Relaxed structures: NiSi2 on Cd2SeTe(001)

The contact is strained to fit the semiconductor's face, in one or more orientations, and the learned potential PET-MAD chose the terminations. DFT then relaxed each cell, with the semiconductor's middle held.

A periodic cell with two interfaces (Cd24Ni20Se12Si38Te9), relaxed in r2SCAN:
103
Lattice="4.5002 4.5008 0 -9.0005 4.5008 0 2.6899 -1.8861 36.1871" pbc="T T T"
Te -4.5 2.25 0.846
Te 0 2.25 0.846
Te -4.5 6.751 0.846
Cd 0 0 2.538
Cd -4.5 4.501 2.538
Cd 0 4.501 2.538
Se -6.75 4.501 4.008
Se -2.25 4.501 4.008
Se 2.25 4.501 4.008
Cd -2.25 2.25 5.478
Cd 2.25 2.25 5.478
Cd -2.25 6.751 5.478
Te -4.478 2.141 7.16
Te -0.019 2.317 7.175
Te -4.504 6.776 7.173
Cd -4.348 4.427 8.731
Cd -0.228 0.07 8.831
Cd 0.079 4.479 9.01
Se -6.761 4.553 9.929
Se -2.221 4.616 10.346
Se 2.231 4.508 10.593
Cd 2.665 2.047 11.547
Cd -2.61 7.026 11.523
Cd -1.792 3.435 12.687
Si -5.212 2.564 13.421
Si 1.843 4.483 13.363
Si -4.387 6.184 13.389
Si 0.924 0.866 13.456
Ni 2.502 2.369 14.198
Ni -2.881 7.762 14.194
Ni -1.126 1.409 14.258
Ni -3.827 4.132 14.308
Ni -0.201 4.988 14.253
Si -3.192 2.059 14.98
Si 0.416 2.931 14.981
Si 4.038 3.837 14.951
Si -5.894 4.768 14.962
Si -2.283 5.665 14.959
Si -1.109 1.455 16.503
Si 2.501 2.344 16.481
Si -3.773 4.128 16.533
Si -0.196 5.012 16.498
Si -2.88 7.74 16.476
Ni 4.038 3.854 17.308
Ni -5.877 4.772 17.334
Ni -2.278 5.674 17.337
Ni -3.193 2.036 17.376
Ni 0.44 2.93 17.359
Si -5.268 2.684 18.142
Si -1.658 3.577 18.114
Si 1.953 4.458 18.139
Si -4.354 6.286 18.148
Si 1.047 0.866 18.162
Si 4.044 3.865 19.645
Si -3.168 2.068 19.688
Si 0.447 2.96 19.67
Si -5.875 4.772 19.664
Si -2.277 5.682 19.658
Ni -1.635 3.61 20.429
Ni 1.053 0.879 20.504
Ni -5.268 2.696 20.459
Ni 1.975 4.474 20.451
Ni -4.361 6.296 20.477
Si -1.052 1.53 21.298
Si 2.562 2.417 21.33
Si -3.729 4.194 21.283
Si -0.112 5.121 21.301
Si -2.834 7.806 21.329
Si 4.644 1.797 22.846
Si -5.259 2.706 22.841
Si -1.646 3.613 22.823
Si 1.984 4.501 22.827
Si 1.08 0.87 22.865
Ni -0.997 1.555 23.545
Ni -3.727 4.235 23.513
Ni -0.082 5.142 23.547
Ni 2.546 2.412 23.611
Ni 6.142 3.289 23.614
Si 3.208 0.31 24.433
Si 0.411 3.106 24.434
Si 4.024 4.014 24.357
Si -2.169 5.641 24.375
Cd -3.017 2.217 25.148
Cd 2.809 2.302 26.278
Cd -6.603 3.015 26.297
Se 0.393 2.67 27.336
Se -4.215 2.564 27.498
Se 4.853 2.654 27.873
Cd 0.422 0.609 29.034
Cd -4.032 4.735 29.039
Cd 0.444 4.794 28.962
Te 2.69 0.364 30.709
Te -1.81 4.865 30.709
Te 2.69 4.865 30.709
Cd -1.81 2.615 32.401
Cd 2.69 2.615 32.401
Cd -1.81 7.115 32.401
Se -4.06 2.615 33.871
Se 0.44 2.615 33.871
Se 4.94 2.615 33.871
Cd 0.44 0.364 35.341
Cd -4.06 4.865 35.341
Cd 0.44 4.865 35.341
